Relaxed structures: P21/c PrCuS2(001) on I-42d CuInS2(101)

2 cells of PrCuS2(001) on 3 of CuInS2(101), with [100] along [11-1]; the film is strained by +4.5% and +3.6% in the plane and −3.2% along its normal. The learned potential PET-MAD placed the film on the substrate, for up to three pairs of terminations. DFT then relaxed up to 6 Å on each side of the interface, with the rest of the substrate held and the rest of the film rigid, and the same atoms of each slab alone.

The interface (58 Cu, 30 In, 28 Pr and 116 S atoms), relaxed in r2SCAN+rVV10:
232
Lattice="-2.7485 6.1944 0 -13.7427 -6.1944 0 0 0 60.48" pbc="T T F"
S -12.39 -0.529 6.542
S -6.893 -0.529 6.542
S -1.396 -0.528 6.542
S -14.881 -2.906 7.743
S -9.383 -2.906 7.743
S -6.635 3.288 7.743
In -13.353 1.217 7.827
In -7.856 1.217 7.827
In -2.358 1.217 7.827
In -10.977 -1.175 8.407
In -5.48 -1.175 8.407
In -2.731 5.019 8.407
S -12.477 -5.368 9.324
S -9.729 0.827 9.324
S -4.232 0.827 9.324
Cu -13.845 -3.522 9.682
Cu -8.348 -3.522 9.682
Cu -5.6 2.672 9.682
S -12.506 -1.733 10.326
S -7.009 -1.733 10.326
S -4.26 4.461 10.326
Cu -13.725 0.115 10.928
Cu -8.227 0.115 10.928
Cu -2.73 0.115 10.928
S -9.634 -4.272 11.438
S -6.885 1.922 11.438
S -1.388 1.922 11.438
In -10.994 -2.343 12.186
In -5.497 -2.343 12.186
In -2.749 3.852 12.186
S -14.957 -0.489 12.802
S -9.46 -0.489 12.802
S -3.963 -0.489 12.802
In -13.743 -4.83 13.418
In -10.994 1.364 13.418
In -5.497 1.364 13.418
S -12.368 -2.906 14.176
S -6.871 -2.906 14.176
S -4.123 3.289 14.176
Cu -13.743 -1.123 14.649
Cu -8.246 -1.123 14.649
Cu -2.748 -1.123 14.649
S -12.528 0.73 15.265
S -7.031 0.73 15.265
S -1.534 0.73 15.265
Cu -10.994 -3.611 15.881
Cu -8.246 2.584 15.881
Cu -2.749 2.584 15.881
S -15.117 -1.828 16.354
S -9.62 -1.828 16.354
S -4.123 -1.828 16.354
In -13.743 -6.098 17.112
In -10.994 0.097 17.112
In -5.497 0.096 17.112
S -12.209 -4.244 17.728
S -9.46 1.95 17.728
S -3.963 1.95 17.728
In -13.743 -2.391 18.344
In -8.246 -2.391 18.344
In -5.497 3.803 18.344
S -12.368 -0.467 19.103
S -6.871 -0.467 19.103
S -1.374 -0.467 19.103
Cu -10.994 -4.878 19.575
Cu -8.246 1.316 19.575
Cu -2.749 1.316 19.575
S -9.78 -3.025 20.191
S -7.031 3.17 20.191
S -1.534 3.17 20.191
Cu -10.994 -1.171 20.807
Cu -5.497 -1.171 20.807
Cu -2.749 5.023 20.807
S -15.117 0.611 21.28
S -9.62 0.611 21.28
S -4.123 0.611 21.28
In -13.743 -3.659 22.039
In -8.246 -3.659 22.039
In -5.497 2.536 22.039
S -12.209 -1.805 22.654
S -6.712 -1.805 22.654
S -3.963 4.389 22.654
In -13.743 0.048 23.27
In -8.246 0.048 23.27
In -2.749 0.048 23.27
S -9.62 -4.222 24.029
S -6.871 1.973 24.029
S -1.374 1.973 24.029
Cu -10.994 -2.439 24.502
Cu -5.497 -2.439 24.502
Cu -2.749 3.755 24.502
S -15.277 -0.586 25.118
S -9.78 -0.586 25.118
S -4.282 -0.586 25.118
Cu -13.738 -4.921 25.74
Cu -10.934 1.304 25.655
Cu -5.496 1.273 25.744
S -12.329 -3.159 26.179
S -4.128 3.048 26.233
S -9.602 3.07 26.221
In -13.668 -1.213 26.921
In -2.788 -1.256 27.005
In -8.265 -1.234 26.97
S -1.262 0.609 27.535
S -12.147 0.692 27.478
S -6.803 0.677 27.573
In -10.934 -3.68 28.182
In -8.449 2.397 28.311
In -2.749 2.473 28.263
S -15.011 -1.847 28.873
S -9.62 -1.676 29.012
S -4.29 -1.839 29.081
Cu -5.271 0.147 29.076
Cu -16.403 -0.029 29.244
Cu -11.02 0.178 29.397
S -12.487 -4.385 29.873
Cu -5.143 3.83 30.043
S -4.229 1.787 30.116
S -9.81 1.972 30.371
Cu -13.678 -2.589 30.622
Cu -8.272 -2.322 30.735
S -12.464 -0.623 30.945
S -3.606 5.086 31.038
Cu -12.325 1.639 31.187
Pr -14.969 0.214 32.205
Pr -8.169 3.61 32.195
S -7.575 -0.769 32.287
S -14.492 -3.71 32.54
Cu -1.677 0.368 32.501
S -10.598 -3.431 32.819
Pr -3.56 2.738 32.823
Pr -10.446 -0.579 32.894
S -3.831 -0.251 32.857
Cu -12.689 -2.967 33.794
Cu -5.768 0.322 33.886
S -6.237 2.567 33.967
S -9.833 2.154 34.051
S -13.063 -0.648 34.187
S -2.967 5.317 34.271
Cu -7.626 -1.739 34.399
Cu -0.66 1.383 34.748
Pr -9.674 -4.211 35.476
Pr -2.867 -1.043 35.497
S -9.553 -1.236 35.653
S -2.756 1.909 35.707
S -12.553 -3.767 36.042
S -5.774 -0.631 36.023
Pr -7.965 1.262 36.131
Pr -14.812 -1.879 36.191
Cu -11.58 -1.892 37.061
Cu -4.708 1.205 37.061
S -12.951 -0.031 37.437
S -6.08 3.067 37.437
S -10.375 2.479 37.516
S -3.504 5.576 37.516
Cu -8.993 -1.852 37.883
Cu -2.122 1.245 37.883
Pr -12.618 -4.974 38.773
Pr -5.746 -1.877 38.773
S -14.859 -3.084 38.95
S -7.988 0.013 38.95
S -11.008 -2.504 39.283
S -4.137 0.593 39.283
Pr -10.893 0.437 39.467
Pr -4.022 3.535 39.467
Cu -13.065 -2.02 40.348
Cu -6.193 1.078 40.348
S -13.489 0.269 40.73
S -6.618 3.367 40.73
S -7.49 -3.112 40.795
S -0.619 -0.015 40.795
Cu -7.914 -0.824 41.177
Cu -1.043 2.273 41.177
Pr -10.085 -3.287 42.057
Pr -3.213 -0.19 42.057
S -9.973 -0.342 42.244
S -3.101 2.755 42.244
S -12.99 -2.862 42.572
S -6.119 0.236 42.572
Pr -15.232 -0.964 42.749
Pr -8.36 2.133 42.749
Cu -11.979 -0.992 43.635
Cu -5.107 2.105 43.635
S -13.35 0.869 44.011
S -6.479 3.966 44.011
S -8.026 -2.816 44.09
S -1.155 0.281 44.09
Cu -9.393 -0.953 44.457
Cu -2.521 2.144 44.457
Pr -13.017 -4.075 45.347
Pr -6.145 -0.978 45.347
S -15.258 -2.185 45.524
S -8.387 0.913 45.524
S -11.407 -1.604 45.857
S -4.536 1.493 45.857
Pr -11.292 1.337 46.041
Pr -4.421 4.434 46.041
Cu -13.463 -1.12 46.922
Cu -6.592 1.977 46.922
S -13.888 1.169 47.304
S -7.017 4.266 47.304
S -7.889 -2.212 47.369
S -1.018 0.885 47.369
Cu -8.313 0.075 47.751
Cu -1.442 3.172 47.751
Pr -10.464 -2.362 48.627
Pr -3.593 0.736 48.627
S -10.355 0.54 48.811
S -3.484 3.637 48.811
S -13.373 -1.981 49.128
S -6.501 1.117 49.128
Pr -15.666 -0.119 49.37
Pr -8.795 2.978 49.37
Cu -12.375 -0.138 50.191
Cu -5.503 2.959 50.191
S -11.018 -4.436 50.542
S -4.147 -1.339 50.542
S -8.329 -1.888 50.907
S -1.457 1.209 50.907
Cu -9.776 -0.081 51.019
Cu -2.904 3.016 51.019
Pr -13.247 -3.06 52.002
Pr -6.375 0.037 52.002
S -15.695 -1.392 52.183
S -8.824 1.706 52.183
S -11.758 -0.654 52.36
S -4.886 2.443 52.36
Cu -14.102 0.178 52.466
Cu -7.231 3.275 52.466
Pr -9.083 -4.062 52.58
Pr -2.212 -0.965 52.58
S -11.514 -4.247 53.909
S -4.643 -1.149 53.909

The strained slab of P21/c PrCuS2(001) alone (28 Cu, 28 Pr and 56 S atoms), relaxed in r2SCAN+rVV10:
112
Lattice="-2.7485 6.1944 0 -13.7427 -6.1944 0 0 0 38.4" pbc="T T F"
S -3.033 4.585 7.681
S -10.043 1.63 7.781
Cu -1.998 -0.786 8.666
Cu -8.539 -3.142 9.04
Pr -15.273 0.293 9.103
Pr -8.29 3.313 9.061
S -7.521 -0.917 9.235
S -14.29 -3.816 9.43
S -10.71 -3.34 9.477
S -3.894 -0.253 9.501
Pr -10.295 -0.416 9.713
Pr -3.341 2.622 9.724
Cu -12.601 -2.743 10.642
Cu -5.928 0.161 10.64
S -13.047 -0.485 10.744
S -6.135 2.489 10.742
S -9.766 2.163 11.134
S -2.932 5.229 11.12
Cu -7.645 -1.766 11.362
Cu -0.783 1.278 11.401
Pr -9.741 -4.176 12.235
Pr -2.864 -1.121 12.245
S -9.582 -1.22 12.507
S -2.721 1.845 12.516
S -5.686 -0.658 12.849
S -12.556 -3.739 12.85
Pr -14.754 -1.9 13.009
Pr -7.901 1.193 13.035
Cu -11.568 -1.907 13.874
Cu -4.697 1.19 13.874
S -12.94 -0.046 14.249
S -6.068 3.051 14.249
S -10.364 2.463 14.328
S -3.493 5.561 14.328
Cu -8.982 -1.868 14.696
Cu -2.111 1.23 14.696
Pr -12.606 -4.99 15.586
Pr -5.735 -1.893 15.586
S -14.848 -3.099 15.763
S -7.976 -0.002 15.763
S -10.997 -2.519 16.096
S -4.126 0.578 16.096
Pr -10.882 0.422 16.279
Pr -4.01 3.519 16.279
Cu -13.053 -2.035 17.16
Cu -6.182 1.062 17.16
S -13.478 0.254 17.543
S -6.606 3.351 17.543
S -7.479 -3.127 17.608
S -0.607 -0.03 17.608
Cu -7.903 -0.84 17.99
Cu -1.032 2.257 17.99
Pr -10.073 -3.303 18.87
Pr -3.202 -0.205 18.87
S -9.961 -0.358 19.056
S -3.09 2.739 19.056
S -12.979 -2.877 19.385
S -6.107 0.22 19.385
Pr -15.22 -0.98 19.562
Pr -8.349 2.117 19.562
Cu -11.967 -1.008 20.448
Cu -5.096 2.089 20.448
S -13.339 0.853 20.823
S -6.467 3.95 20.823
S -8.014 -2.832 20.902
S -1.143 0.266 20.902
Cu -9.381 -0.968 21.27
Cu -2.51 2.129 21.27
Pr -13.005 -4.091 22.16
Pr -6.134 -0.993 22.16
S -15.247 -2.2 22.337
S -8.376 0.897 22.337
S -11.396 -1.62 22.67
S -4.525 1.477 22.67
Pr -11.281 1.321 22.853
Pr -4.409 4.418 22.853
Cu -13.452 -1.136 23.734
Cu -6.581 1.961 23.734
S -13.877 1.153 24.116
S -7.005 4.25 24.116
S -7.878 -2.228 24.182
S -1.006 0.869 24.182
Cu -8.302 0.059 24.564
Cu -1.431 3.157 24.564
Pr -10.453 -2.377 25.44
Pr -3.582 0.72 25.44
S -10.344 0.525 25.624
S -3.473 3.622 25.624
S -13.361 -1.996 25.941
S -6.49 1.101 25.941
Pr -15.655 -0.135 26.182
Pr -8.784 2.962 26.182
Cu -12.363 -0.153 27.003
Cu -5.492 2.944 27.003
S -11.007 -4.452 27.355
S -4.136 -1.355 27.355
S -8.317 -1.904 27.72
S -1.446 1.193 27.72
Cu -9.764 -0.097 27.831
Cu -2.893 3.001 27.831
Pr -13.235 -3.076 28.815
Pr -6.364 0.021 28.815
S -15.684 -1.407 28.995
S -8.813 1.69 28.995
S -11.746 -0.67 29.173
S -4.875 2.427 29.173
Cu -14.091 0.163 29.279
Cu -7.22 3.26 29.279
Pr -9.072 -4.078 29.393
Pr -2.2 -0.981 29.393
S -11.503 -4.262 30.721
S -4.632 -1.165 30.721

The interface (58 Cu, 30 In, 28 Pr and 116 S atoms), relaxed in r2SCAN+rVV10:
232
Lattice="-2.7485 6.1944 0 -13.7427 -6.1944 0 0 0 61.44" pbc="T T F"
S -12.278 -4.136 6.979
S -9.529 2.058 6.979
S -4.032 2.058 6.979
Cu -13.749 -5.532 7.616
Cu -11 0.662 7.616
Cu -5.503 0.662 7.616
Cu -13.433 -2.775 8.267
Cu -7.936 -2.775 8.267
Cu -5.187 3.42 8.267
S -12.501 -0.626 8.446
S -7.004 -0.626 8.446
S -1.507 -0.626 8.446
In -11.098 -4.754 9.027
In -8.35 1.441 9.027
In -2.853 1.441 9.027
S -15.016 -2.957 9.811
S -9.519 -2.957 9.811
S -6.77 3.237 9.811
In -10.993 -1.04 10.395
In -5.496 -1.04 10.395
In -2.747 5.154 10.395
S -12.349 -5.336 11.134
S -9.6 0.859 11.134
S -4.103 0.859 11.134
Cu -13.73 -3.565 11.617
Cu -8.233 -3.566 11.617
Cu -5.484 2.629 11.617
S -12.528 -1.709 12.229
S -7.031 -1.709 12.229
S -4.282 4.486 12.229
Cu -13.743 0.145 12.845
Cu -8.246 0.145 12.845
Cu -2.749 0.145 12.845
S -9.62 -4.267 13.317
S -6.871 1.927 13.317
S -1.374 1.927 13.317
In -10.994 -2.343 14.076
In -5.497 -2.343 14.076
In -2.749 3.852 14.076
S -14.957 -0.489 14.692
S -9.46 -0.489 14.692
S -3.963 -0.489 14.692
In -13.743 -4.83 15.308
In -10.994 1.364 15.308
In -5.497 1.364 15.308
S -12.368 -2.906 16.067
S -6.871 -2.906 16.067
S -4.123 3.289 16.067
Cu -13.743 -1.123 16.539
Cu -8.246 -1.123 16.539
Cu -2.748 -1.123 16.539
S -12.528 0.73 17.155
S -7.031 0.73 17.155
S -1.534 0.73 17.155
Cu -10.994 -3.611 17.771
Cu -8.246 2.584 17.771
Cu -2.749 2.584 17.771
S -15.117 -1.828 18.244
S -9.62 -1.828 18.244
S -4.123 -1.828 18.244
In -13.743 -6.098 19.002
In -10.994 0.097 19.002
In -5.497 0.096 19.002
S -12.209 -4.244 19.618
S -9.46 1.95 19.618
S -3.963 1.95 19.618
In -13.743 -2.391 20.234
In -8.246 -2.391 20.234
In -5.497 3.803 20.234
S -12.368 -0.467 20.993
S -6.871 -0.467 20.993
S -1.374 -0.467 20.993
Cu -10.994 -4.878 21.466
Cu -8.246 1.316 21.466
Cu -2.749 1.316 21.466
S -9.78 -3.025 22.081
S -7.031 3.17 22.081
S -1.534 3.17 22.081
Cu -10.994 -1.171 22.697
Cu -5.497 -1.171 22.697
Cu -2.749 5.023 22.697
S -15.117 0.611 23.17
S -9.62 0.611 23.17
S -4.123 0.611 23.17
In -13.743 -3.659 23.929
In -8.246 -3.659 23.929
In -5.497 2.536 23.929
S -12.209 -1.805 24.545
S -6.712 -1.805 24.545
S -3.963 4.389 24.545
In -13.743 0.048 25.16
In -8.246 0.048 25.16
In -2.749 0.048 25.16
S -9.591 -4.243 25.939
S -1.43 1.98 25.889
S -6.81 1.931 25.964
Cu -10.897 -2.398 26.338
Cu -8.163 3.747 26.318
Cu -2.784 3.77 26.459
S -9.697 -0.596 27.047
S -4.263 -0.579 27.007
S -15.269 -0.567 27.053
Cu -13.872 -5.009 27.618
Cu -10.888 1.272 27.634
S -12.622 -3.052 27.749
Cu -5.569 1.198 27.806
S -9.57 3.111 27.995
S -4.063 2.937 28.226
In -2.539 -1.136 28.686
In -13.683 -1.138 28.931
In -8.245 -1.284 29.019
In -11.093 -3.759 29.447
S -12.112 0.685 29.5
S -1.088 0.607 29.611
S -6.746 0.61 29.74
In -8.049 2.678 29.912
In -2.649 2.403 30.239
S -10.029 -1.917 30.589
S -3.919 -1.554 30.667
S -15.02 -1.815 30.907
S -12.167 -4.445 31.57
S -6.979 -2.808 31.557
Pr -12.026 1.957 32.488
Cu -15.32 -0.234 32.601
S -2.943 2.328 32.805
Pr -4.855 4.524 32.809
S -9.582 -0.043 33.055
Cu -8.702 2.08 33.123
Pr -13.794 -3.209 33.351
Pr -6.838 -0.556 33.357
S -13.108 -0.543 33.414
S -6.48 2.286 33.358
Cu -11.132 -1.117 34.405
S -0.286 -0.102 34.432
Cu -4.527 1.628 34.351
S -4.057 -0.598 34.548
S -10.961 -3.392 34.616
S -7.389 -3.099 34.775
Cu -9.557 0.754 35.221
Pr -14.202 0.246 35.921
Pr -7.491 3.18 36.016
Cu -2.858 4.345 36.084
S -14.425 -2.817 36.206
S -7.491 0.247 36.252
S -4.51 2.752 36.453
S -11.416 -0.277 36.638
Pr -2.322 0.88 36.583
Pr -9.21 -2.165 36.722
Cu -12.439 -2.161 37.579
Cu -5.567 0.936 37.579
S -11.067 -4.022 37.954
S -4.196 -0.925 37.954
S -9.52 2.76 38.033
S -2.649 5.857 38.033
Cu -15.025 -2.201 38.401
Cu -8.153 0.896 38.401
Pr -11.401 0.921 39.291
Pr -4.529 4.018 39.291
S -9.159 -0.969 39.468
S -2.288 2.128 39.468
S -13.01 -1.549 39.801
S -6.139 1.548 39.801
Pr -13.125 -4.49 39.984
Pr -6.254 -1.393 39.984
Cu -10.954 -2.033 40.865
Cu -4.082 1.064 40.865
S -10.529 -4.322 41.248
S -3.658 -1.225 41.248
S -9.657 2.156 41.313
S -2.785 5.253 41.313
Cu -9.233 -0.131 41.695
Cu -2.361 2.966 41.695
Pr -13.934 -0.766 42.575
Pr -7.062 2.331 42.575
S -14.046 -3.711 42.761
S -7.174 -0.613 42.761
S -11.028 -1.191 43.09
S -4.157 1.906 43.09
Pr -8.787 -3.089 43.267
Pr -1.915 0.009 43.267
Cu -12.04 -3.061 44.153
Cu -5.168 0.037 44.153
S -13.417 1.273 44.528
S -6.545 4.37 44.528
S -9.121 1.86 44.607
S -2.25 4.957 44.607
Cu -14.626 -3.1 44.974
Cu -7.754 -0.003 44.974
Pr -11.002 0.022 45.865
Pr -4.13 3.119 45.865
S -8.76 -1.868 46.042
S -1.889 1.229 46.042
S -12.611 -2.449 46.375
S -5.74 0.649 46.375
Pr -12.726 -5.39 46.558
Pr -5.855 -2.292 46.558
Cu -10.555 -2.933 47.439
Cu -3.683 0.165 47.439
S -12.879 0.973 47.821
S -6.007 4.07 47.821
S -9.258 1.257 47.887
S -2.386 4.354 47.887
Cu -8.834 -1.031 48.269
Cu -1.962 2.066 48.269
Pr -13.554 -1.691 49.145
Pr -6.683 1.406 49.145
S -13.663 -4.593 49.329
S -6.791 -1.496 49.329
S -10.646 -2.072 49.646
S -3.774 1.025 49.646
Pr -11.101 2.261 49.887
Pr -4.229 5.358 49.887
Cu -11.643 -3.915 50.708
Cu -4.772 -0.818 50.708
S -13 0.383 51.06
S -6.129 3.481 51.06
S -8.818 0.932 51.425
S -1.947 4.03 51.425
Cu -14.242 -3.972 51.536
Cu -7.371 -0.875 51.536
Pr -10.772 -0.993 52.52
Pr -3.9 2.104 52.52
S -8.323 -2.662 52.7
S -1.452 0.436 52.7
S -12.261 -3.399 52.878
S -5.389 -0.301 52.878
Cu -9.916 -4.231 52.984
Cu -3.045 -1.134 52.984
Pr -14.935 0.01 53.098
Pr -8.064 3.107 53.098
S -12.504 0.194 54.426
S -5.633 3.291 54.426
